Relaxed structures: Pnnm PtGe2(010) on I4/mcm Ta2Ni(101)

4 cells of PtGe2(010) on 3 of Ta2Ni(101), with [001] along [010]; the film is strained by +4.9% and +2.0% in the plane and −2.8% along its normal. The learned potential PET-MAD placed the film on the substrate, for up to three pairs of terminations. DFT then relaxed up to 6 Å on each side of the interface, with the rest of the substrate held and the rest of the film rigid, and the same atoms of each slab alone.

The interface (32 Ge, 21 Ni, 16 Pt and 42 Ta atoms), relaxed in r2SCAN+rVV10:
111
Lattice="-3.8143 4.8455 0 -7.3262 -9.691 0 0 0 38.4" pbc="T T F"
Ta -7.089 -4.301 7.595
Ta -5.919 0.545 7.595
Ta -0.934 0.545 7.595
Ni -9.583 -3.707 7.733
Ni -4.598 -3.707 7.733
Ni -3.427 1.138 7.733
Ta -9.522 -6.283 8.212
Ta -8.351 -1.438 8.212
Ta -3.367 -1.438 8.212
Ta -7.116 -6.856 9.296
Ta -5.946 -2.011 9.296
Ta -4.775 2.835 9.296
Ni -10.824 -4.606 9.658
Ni -5.839 -4.606 9.658
Ni -4.668 0.24 9.658
Ta -8.366 -3.909 9.967
Ta -3.381 -3.909 9.967
Ta -2.211 0.937 9.967
Ta -9.519 -6.27 11.191
Ta -8.348 -1.424 11.191
Ta -3.364 -1.424 11.191
Ni -7.034 -5.532 11.526
Ni -5.864 -0.686 11.526
Ni -0.879 -0.686 11.526
Ta -6.929 -8.123 11.888
Ta -5.759 -3.277 11.888
Ta -4.588 1.568 11.888
Ta -8.323 -3.875 13.073
Ta -3.338 -3.875 13.073
Ta -2.167 0.97 13.073
Ni -8.214 -6.466 13.419
Ni -7.043 -1.62 13.419
Ni -2.058 -1.62 13.419
Ta -5.721 -5.752 13.765
Ta -4.551 -0.906 13.765
Ta -3.38 3.94 13.765
Ta -6.866 -8.099 14.957
Ta -5.686 -3.253 14.976
Ta -4.543 1.59 14.953
Ni -8.186 -2.533 15.318
Ni -2.059 2.309 15.295
Ni -3.231 -2.507 15.353
Ta -8.091 -5.108 15.668
Ta -6.871 -0.263 15.731
Ta -1.962 -0.292 15.686
Ta -5.647 -5.745 16.843
Ta -3.341 4.022 16.853
Ta -4.481 -0.832 17.103
Ni -4.377 -3.438 17.235
Ni -3.223 1.407 17.192
Ni -9.363 -3.439 17.268
Ta -8.078 -7.574 17.455
Ta -6.865 -2.708 17.523
Ta -5.698 2.09 17.534
Ta -8.069 -5.099 18.774
Ta -6.904 -0.233 18.827
Ta -1.967 -0.199 18.805
Ni -5.622 -4.487 18.944
Ni -10.66 -4.391 19.091
Ta -3.187 2.654 19.317
Ta -5.518 -6.928 19.502
Ta -4.474 -2.328 19.583
Ni -4.428 0.275 20.024
Ge -5.779 2.179 20.144
Ge -7.993 -7.372 20.173
Pt -6.947 -2.99 20.435
Ge -9.477 -4.435 21.049
Pt -4.668 -4.601 21.262
Ge -6.177 -0.831 21.386
Pt -4.264 4.023 21.38
Pt -2.299 1.146 21.483
Ge -7.069 -5.156 21.819
Ge -3.215 -1.128 21.824
Ge -8.838 -2.232 22.195
Ge -4.465 1.725 22.299
Ge -8.578 -7.738 23.594
Ge -10.521 -5.129 23.618
Ge -4.05 -3.966 23.569
Ge -5.903 -1.393 23.77
Pt -8.069 -5.38 24.255
Pt -3.519 -1.649 24.319
Pt -6.088 -7.634 24.39
Pt -5.411 0.988 24.429
Ge -5.626 -5.232 25.095
Ge -7.488 -2.913 25.065
Ge -2.919 0.761 25.09
Ge -4.857 3.34 25.106
Ge -6.995 -8.287 26.616
Ge -8.902 -5.864 26.616
Ge -4.285 -2.23 26.616
Ge -6.192 0.193 26.616
Pt -4.801 -4.594 27.393
Pt -6.708 -2.171 27.393
Pt -2.091 1.463 27.393
Pt -3.998 3.886 27.393
Ge -5.347 -6.99 28.024
Ge -7.254 -4.567 28.024
Ge -2.637 -0.933 28.024
Ge -4.544 1.49 28.024
Ge -8.502 -7.517 29.647
Ge -10.409 -5.094 29.647
Ge -3.885 -3.882 29.647
Ge -5.792 -1.46 29.647
Pt -6.087 -7.578 30.311
Pt -7.994 -5.155 30.311
Pt -3.377 -1.521 30.311
Pt -5.284 0.902 30.311
Ge -5.602 -5.233 30.808
Ge -7.509 -2.811 30.808
Ge -2.892 0.824 30.808
Ge -4.799 3.246 30.808

The strained slab of Pnnm PtGe2(010) alone (32 Ge and 16 Pt atoms), relaxed in r2SCAN+rVV10:
48
Lattice="-3.8143 4.8455 0 -7.3262 -9.691 0 0 0 24" pbc="T T F"
Ge -4.335 -2.252 6.811
Ge -6.985 -8.258 6.932
Ge -9 -5.923 7.436
Ge -6.205 0.204 7.501
Pt -4.832 -4.506 7.713
Pt -6.641 -2.2 7.714
Pt -1.99 1.369 7.723
Pt -4.08 4.032 7.72
Ge -2.716 -0.974 8.237
Ge -5.297 -6.93 8.294
Ge -7.228 -4.522 8.315
Ge -4.402 1.63 8.33
Ge -8.614 -7.6 9.963
Ge -10.552 -5.135 9.963
Ge -4.026 -3.93 9.963
Ge -5.903 -1.541 9.963
Pt -6.165 -7.607 10.595
Pt -8.101 -5.205 10.581
Pt -3.47 -1.562 10.606
Pt -5.383 0.857 10.554
Ge -5.657 -5.239 11.361
Ge -7.556 -2.825 11.362
Ge -2.944 0.806 11.361
Ge -4.853 3.24 11.359
Ge -7.021 -8.282 12.883
Ge -8.928 -5.859 12.883
Ge -4.311 -2.225 12.883
Ge -6.218 0.198 12.883
Pt -4.827 -4.589 13.66
Pt -6.734 -2.167 13.66
Pt -2.117 1.467 13.66
Pt -4.024 3.89 13.66
Ge -5.373 -6.985 14.291
Ge -7.28 -4.562 14.291
Ge -2.663 -0.928 14.291
Ge -4.57 1.494 14.291
Ge -8.528 -7.512 15.913
Ge -10.435 -5.089 15.913
Ge -3.911 -3.878 15.913
Ge -5.818 -1.455 15.913
Pt -6.113 -7.573 16.578
Pt -8.02 -5.15 16.578
Pt -3.403 -1.516 16.578
Pt -5.31 0.907 16.578
Ge -5.628 -5.229 17.075
Ge -7.535 -2.806 17.075
Ge -2.918 0.828 17.075
Ge -4.825 3.251 17.075

The interface (32 Ge, 21 Ni, 16 Pt and 42 Ta atoms), relaxed in r2SCAN+rVV10:
111
Lattice="-3.8143 4.8455 0 -7.3262 -9.691 0 0 0 38.4" pbc="T T F"
Ni -9.597 -3.509 7.336
Ni -4.612 -3.509 7.336
Ni -3.441 1.337 7.336
Ta -9.529 -6.194 7.833
Ta -8.358 -1.349 7.833
Ta -3.373 -1.349 7.833
Ta -7.114 -6.888 8.882
Ta -5.944 -2.042 8.882
Ta -4.773 2.803 8.882
Ni -10.839 -4.608 9.118
Ni -5.854 -4.608 9.118
Ni -4.683 0.237 9.118
Ta -8.281 -3.893 9.38
Ta -3.296 -3.893 9.38
Ta -2.126 0.952 9.38
Ta -9.518 -6.248 10.707
Ta -8.347 -1.403 10.707
Ta -3.362 -1.403 10.707
Ni -7.033 -5.525 11.027
Ni -5.862 -0.679 11.027
Ni -0.877 -0.679 11.027
Ta -6.926 -8.139 11.395
Ta -5.756 -3.293 11.395
Ta -4.585 1.552 11.395
Ta -8.323 -3.875 12.576
Ta -3.338 -3.875 12.576
Ta -2.167 0.97 12.576
Ni -8.214 -6.466 12.922
Ni -7.043 -1.62 12.922
Ni -2.058 -1.62 12.922
Ta -5.721 -5.752 13.268
Ta -4.551 -0.906 13.268
Ta -3.38 3.94 13.268
Ta -6.892 -8.102 14.478
Ta -5.721 -3.256 14.478
Ta -4.551 1.589 14.478
Ni -8.194 -2.539 14.818
Ni -3.215 -2.536 14.837
Ni -2.054 2.302 14.834
Ta -8.098 -5.129 15.155
Ta -6.91 -0.271 15.185
Ta -1.955 -0.28 15.175
Ta -5.668 -5.711 16.32
Ta -3.339 3.99 16.344
Ta -4.491 -0.846 16.408
Ni -9.357 -3.491 16.677
Ni -4.38 -3.477 16.706
Ni -3.22 1.395 16.762
Ta -8.046 -7.568 17.079
Ta -6.876 -2.688 17.096
Ta -5.704 2.069 17.122
Ta -8.034 -5.073 18.298
Ta -1.933 -0.262 18.306
Ta -6.946 -0.254 18.425
Ni -10.634 -4.359 18.55
Ni -5.593 -4.375 18.529
Ni -4.372 0.433 18.735
Ta -5.473 -7.043 18.79
Ta -4.249 -2.196 18.871
Ta -3.083 2.803 18.908
Ta -6.968 -2.796 20.16
Ta -5.622 2.149 20.168
Ta -7.894 -7.391 20.299
Pt -9.202 -4.396 20.622
Ge -5.904 -5.182 20.657
Ge -5.573 -0.605 20.697
Ge -0.55 -0.342 20.69
Ge -3.02 0.762 20.705
Pt -4.521 -2.893 21.582
Pt -2.848 2.914 21.925
Ge -5.86 -7.398 22.227
Pt -7.696 -0.852 22.152
Ge -2.916 -1.152 22.255
Ge -8.007 -5.484 22.465
Ge -5.922 1.052 22.624
Ge -6.329 -2.324 23.616
Ge -2.201 1.659 23.993
Ge -3.943 3.854 24.02
Ge -4.802 -4.435 24.081
Pt -2.543 -0.713 24.626
Pt -5.36 -6.942 24.651
Pt -7.272 -4.52 24.659
Pt -4.685 1.475 24.764
Ge -7.79 -6.865 25.42
Ge -9.677 -4.444 25.394
Ge -5.069 -0.927 25.361
Ge -3.228 -3.094 25.488
Ge -6.425 -3.828 26.939
Ge -8.332 -1.405 26.939
Ge -1.809 -0.194 26.939
Ge -3.716 2.229 26.939
Pt -8.623 -7.516 27.716
Pt -10.53 -5.094 27.716
Pt -4.006 -3.882 27.716
Pt -5.913 -1.46 27.716
Ge -6.166 -7.548 28.347
Ge -8.073 -5.125 28.347
Ge -3.456 -1.491 28.347
Ge -5.363 0.931 28.347
Ge -4.913 -4.605 29.97
Ge -6.82 -2.182 29.97
Ge -2.203 1.452 29.97
Ge -4.11 3.875 29.97
Pt -5.421 -6.967 30.634
Pt -7.328 -4.544 30.634
Pt -2.711 -0.91 30.634
Pt -4.618 1.513 30.634
Ge -7.813 -6.888 31.131
Ge -9.72 -4.465 31.131
Ge -3.196 -3.254 31.131
Ge -5.103 -0.831 31.131

The interface (32 Ge, 21 Ni, 16 Pt and 42 Ta atoms), relaxed in r2SCAN+rVV10:
111
Lattice="-3.8143 4.8455 0 -7.3262 -9.691 0 0 0 38.4" pbc="T T F"
Ta -7.13 -6.867 7.404
Ta -5.959 -2.022 7.404
Ta -4.789 2.824 7.404
Ta -7.245 -4.344 8.366
Ta -6.074 0.502 8.366
Ta -1.089 0.502 8.366
Ni -9.667 -3.663 8.607
Ni -4.682 -3.663 8.607
Ni -3.511 1.183 8.607
Ta -9.558 -6.218 8.861
Ta -8.387 -1.372 8.861
Ta -3.402 -1.372 8.861
Ta -7.158 -6.847 10.199
Ta -5.987 -2.002 10.199
Ta -4.817 2.844 10.199
Ni -10.838 -4.621 10.498
Ni -5.853 -4.621 10.498
Ni -4.683 0.225 10.498
Ta -8.358 -3.896 10.877
Ta -3.373 -3.896 10.877
Ta -2.203 0.95 10.877
Ta -9.529 -6.257 12.074
Ta -8.358 -1.412 12.074
Ta -3.373 -1.412 12.074
Ni -7.036 -5.535 12.409
Ni -5.866 -0.69 12.409
Ni -0.881 -0.69 12.409
Ta -6.934 -8.135 12.747
Ta -5.764 -3.289 12.747
Ta -4.593 1.556 12.747
Ta -8.323 -3.875 13.956
Ta -3.338 -3.875 13.956
Ta -2.167 0.97 13.956
Ni -8.214 -6.466 14.302
Ni -7.043 -1.62 14.302
Ni -2.058 -1.62 14.302
Ta -5.71 -5.759 14.67
Ta -4.539 -0.905 14.666
Ta -3.377 3.942 14.651
Ta -6.87 -8.093 15.847
Ta -5.69 -3.256 15.809
Ta -4.545 1.595 15.844
Ni -8.216 -2.528 16.219
Ni -3.225 -2.54 16.223
Ni -2.075 2.309 16.181
Ta -8.074 -5.117 16.566
Ta -6.944 -0.274 16.589
Ta -1.959 -0.283 16.552
Ta -3.344 4.023 17.707
Ta -4.502 -0.846 17.79
Ta -5.691 -5.724 17.889
Ni -4.396 -3.479 18.128
Ni -3.23 1.379 18.114
Ni -9.382 -3.409 18.171
Ta -8.088 -7.644 18.327
Ta -6.817 -2.763 18.301
Ta -5.663 2.076 18.441
Ta -8.168 -5.133 19.458
Ta -1.946 -0.269 19.605
Ta -6.959 -0.233 19.624
Ge -3.001 2.801 20.031
Ni -10.604 -4.382 20.117
Ge -4.252 -2.171 20.12
Ni -4.413 0.426 20.071
Ni -5.618 -4.231 20.192
Ge -6.598 -6.96 20.521
Pt -8.057 -2.74 20.653
Pt -2.044 -2.577 21.297
Pt -7.383 -5.098 22.029
Ge -5.695 -0.125 21.999
Ge -4.529 -5.516 22.128
Ge -0.643 0.104 22.071
Ge -5.99 -2.965 22.174
Pt -3.05 -0.165 22.238
Ge -3.455 2.25 22.374
Ge -2.823 -2.693 23.682
Ge -9.03 -4.289 23.806
Ge -7.498 -6.621 23.927
Ge -4.718 -0.498 24.273
Pt -7.67 -9.001 24.453
Pt -7.256 -0.365 24.524
Pt -5.18 -2.907 24.581
Pt -2.61 3.129 24.622
Ge -5.831 -5.296 25.292
Ge -7.615 -2.811 25.305
Ge -2.859 0.763 25.344
Ge -5.02 3.196 25.314
Ge -7.088 -8.322 26.835
Ge -8.995 -5.899 26.835
Ge -4.378 -2.265 26.835
Ge -6.285 0.157 26.835
Pt -6.576 -5.954 27.612
Pt -8.483 -3.531 27.612
Pt -1.959 -2.32 27.612
Pt -3.866 0.103 27.612
Ge -6.026 -3.563 28.242
Ge -7.933 -1.14 28.242
Ge -1.409 0.071 28.242
Ge -3.316 2.494 28.242
Ge -7.482 -6.676 29.865
Ge -9.389 -4.254 29.865
Ge -2.866 -3.042 29.865
Ge -4.773 -0.62 29.865
Pt -5.281 -2.981 30.529
Pt -7.188 -0.559 30.529
Pt -0.664 0.653 30.529
Pt -2.571 3.075 30.529
Ge -5.766 -5.325 31.026
Ge -7.673 -2.902 31.026
Ge -3.057 0.732 31.026
Ge -4.964 3.155 31.026
